Relaxed surfaces of Hg4BeS5 (I-4)

Miller indices refer to the conventional cell with roughly a = 9.0 Å, c = 5.7 Å. A slab's termination, or an adsorbate's site, needn't be the most stable one. Unless it was free, the lattice is the bulk crystal's, which may come from another functional.

A (100) slab (3 Be, 12 Hg and 15 S atoms), relaxed in r2SCAN:
30
Lattice="5.7262 0 0 0 8.973 0 0 0 28.2877" pbc="T T F"
S 4.718 8.084 8.031
Hg 2.872 0.521 8.146
S 1.018 1.727 8.887
Hg 3.136 6.384 9.337
S 4.435 4.34 9.394
Be 0.01 0.017 9.672
Hg 2.761 2.795 10.489
S 1.191 7.369 10.484
S 4.466 0.782 11.228
Hg 5.601 5.25 11.451
Hg 2.885 8.13 12.341
S 1.627 3.744 12.566
Hg 5.65 1.92 13.19
S 4.061 6.052 13.367
S 1.345 0 14.144
Be 2.846 4.486 14.144
S 4.061 2.921 14.92
Hg 5.65 7.053 15.098
S 1.627 5.229 15.722
Hg 2.885 0.843 15.947
Hg 5.601 3.723 16.836
S 4.466 8.191 17.059
S 1.191 1.604 17.804
Hg 2.761 6.178 17.799
Be 0.01 8.956 18.615
S 4.435 4.633 18.894
Hg 3.136 2.589 18.95
S 1.018 7.246 19.4
Hg 2.872 8.452 20.142
S 4.718 0.889 20.256

A (210) slab (6 Be, 24 Hg and 30 S atoms), relaxed in r2SCAN:
60
Lattice="5.7262 0 0 0 20.0642 0 0 0 24.6782" pbc="T T F"
S 4.212 0.035 6.979
S 4.338 15.949 6.982
S 3.978 8.278 7.177
S 4.068 11.581 7.258
S 4.603 4.073 7.476
Hg 3.237 13.872 7.704
Hg 3.129 2.099 7.85
Hg 3.16 17.979 7.76
Hg 3.171 6.037 7.89
Be 3.104 9.937 7.966
Hg 5.673 0.025 9.028
Hg 0.006 7.994 8.951
Hg 0.004 11.894 9.102
Hg 5.608 16.085 9.194
Be 5.667 4.023 9.265
S 1.611 9.927 9.321
S 1.153 2.26 9.36
S 1.162 5.771 9.42
S 1.349 14.005 9.388
S 1.468 18.091 9.598
S 4.422 3.978 11.04
S 4.26 8.068 11.237
S 3.952 16.269 11.225
S 3.997 19.772 11.165
Be 2.757 18.037 11.348
Hg 2.845 1.993 11.408
Hg 2.826 5.985 11.447
S 4.5 12.08 11.547
Hg 2.798 13.96 11.583
Hg 2.86 10.139 11.727
Hg 5.723 19.957 12.951
Hg 5.661 16.136 13.095
S 1.637 18.017 13.131
Hg 5.689 4.047 13.231
Hg 5.709 8.039 13.27
Be 5.62 12.059 13.33
S 1.397 1.965 13.442
S 1.134 10.325 13.513
S 1.089 13.827 13.453
S 1.559 6.054 13.638
S 4.331 12.006 15.081
S 4.025 4.261 15.258
S 4.016 7.772 15.318
S 4.212 16.091 15.291
S 4.474 0.105 15.358
Be 2.804 6.009 15.413
Hg 2.745 14.012 15.484
Hg 2.867 18.202 15.576
Hg 2.869 2.038 15.727
Hg 2.81 10.007 15.651
Be 0.241 0.095 16.712
Hg 0.308 3.995 16.788
Hg 0.265 7.933 16.828
Hg 0.297 12.118 16.918
Hg 0.374 16.225 16.975
S 1.74 5.959 17.202
S 1.205 18.515 17.42
S 1.114 1.754 17.501
S 1.349 9.997 17.699
S 1.475 14.147 17.696

A (132) slab (6 Be, 24 Hg and 30 S atoms), relaxed in r2SCAN with the first 20 atoms held:
60
Lattice="6.9609 0 0 -2.2505 16.4316 0 0 0 24.7906" pbc="T T F"
S 4.776 3.909 11.101
Hg 2.264 3.345 11.329
Hg 0.101 9.846 11.295
S 4.354 13.844 11.309
S 2.303 0.792 11.365
Hg 4.702 6.462 11.408
S 2.405 10.989 11.374
Be 2.355 13.116 11.365
Hg 4.604 16.378 11.426
S 0.137 7.29 11.674
S 1.348 13.782 13.116
Hg 5.884 3.289 13.311
S 3.176 7.286 13.324
Hg -1.164 13.219 13.345
S 1.227 4.431 13.39
Be 1.178 6.558 13.38
Hg 3.427 9.82 13.441
S -1.125 10.666 13.38
Hg 1.274 16.335 13.424
S 5.92 0.732 13.69
S 2.387 0.672 7.002
S 4.684 13.898 7.093
S 0.171 7.717 7.236
S 1.945 10.44 7.185
S 4.865 3.823 7.506
Hg 5.277 6.209 7.655
Hg 2.622 12.732 7.726
Hg 2.532 3.007 7.847
Hg -2.094 16.28 7.777
Be 0.209 9.647 7.875
S -1.093 10.528 9.141
Hg 3.35 9.813 9.24
Hg -1.122 13.134 9.235
Hg 1.173 16.355 9.172
Be 5.767 3.24 9.309
S 0.801 4.039 9.306
S 3.552 7.303 9.305
S 5.744 1.109 9.402
Hg 1.125 6.632 9.379
S 1.3 13.845 9.656
S 0.168 7.223 15.12
S 1.97 0.767 15.352
S 4.641 4.118 15.415
Hg 4.63 6.686 15.417
Hg 2.365 13.24 15.448
S 4.717 14.296 15.377
Be 4.675 16.421 15.449
Hg -0.008 9.731 15.542
Hg 2.228 3.325 15.56
S 2.412 10.635 15.652
Be 3.75 9.712 16.845
Hg 1.448 16.228 16.865
Hg 6.227 2.997 17.012
Hg -0.897 12.841 17.023
Hg 1.664 6.43 17.053
S 6.023 0.554 17.258
S 3.666 7.795 17.499
S 5.506 10.499 17.486
S 1.247 13.868 17.645
S 1.303 4.125 17.82

A (110) slab (4 Be, 16 Hg and 20 S atoms), relaxed in r2SCAN with the first 14 atoms held:
40
Lattice="6.9609 0 0 2.2505 10.4388 0 0 0 26.8297" pbc="T T F"
Hg 3.525 1.584 11.421
Hg 8.13 6.803 11.421
S 5.92 0.852 11.891
S 3.565 6.072 11.891
Hg 6.855 3.1 12.723
Hg 4.5 8.319 12.723
S 2.303 2.61 13.415
S 6.909 7.829 13.415
Hg 3.529 4.74 14.107
Hg 8.135 9.96 14.107
S 5.833 3.954 14.938
S 3.478 9.173 14.938
Hg 2.264 1.015 15.409
Hg 6.869 6.234 15.409
S 3.256 0.18 6.716
Hg 5.089 1.119 7.793
Hg 5.552 8.684 8.078
S 4.778 6.338 8.38
S 0.322 1.252 8.612
Hg 2.788 7.507 8.765
Hg 1.283 3.362 9.503
S 3.728 3.402 9.546
S 8.025 8.775 9.677
Be 4.612 5.173 10.242
Be 0.123 0.036 10.318
S 6.632 4.807 10.811
S 4.34 9.926 10.772
S 4.771 0.775 16.04
S 2.414 5.93 16.078
Be 5.769 2.552 16.549
Be 3.381 7.809 16.527
S 5.469 7.693 17.133
S 0.705 1.975 17.271
Hg 2.486 3.565 17.512
Hg 5.239 5.568 18.043
S 2.367 8.386 18.32
S 4.795 3.313 18.366
Hg 7.429 9.899 18.497
Hg 4.062 9.812 19.145
S 3.63 0.532 19.975
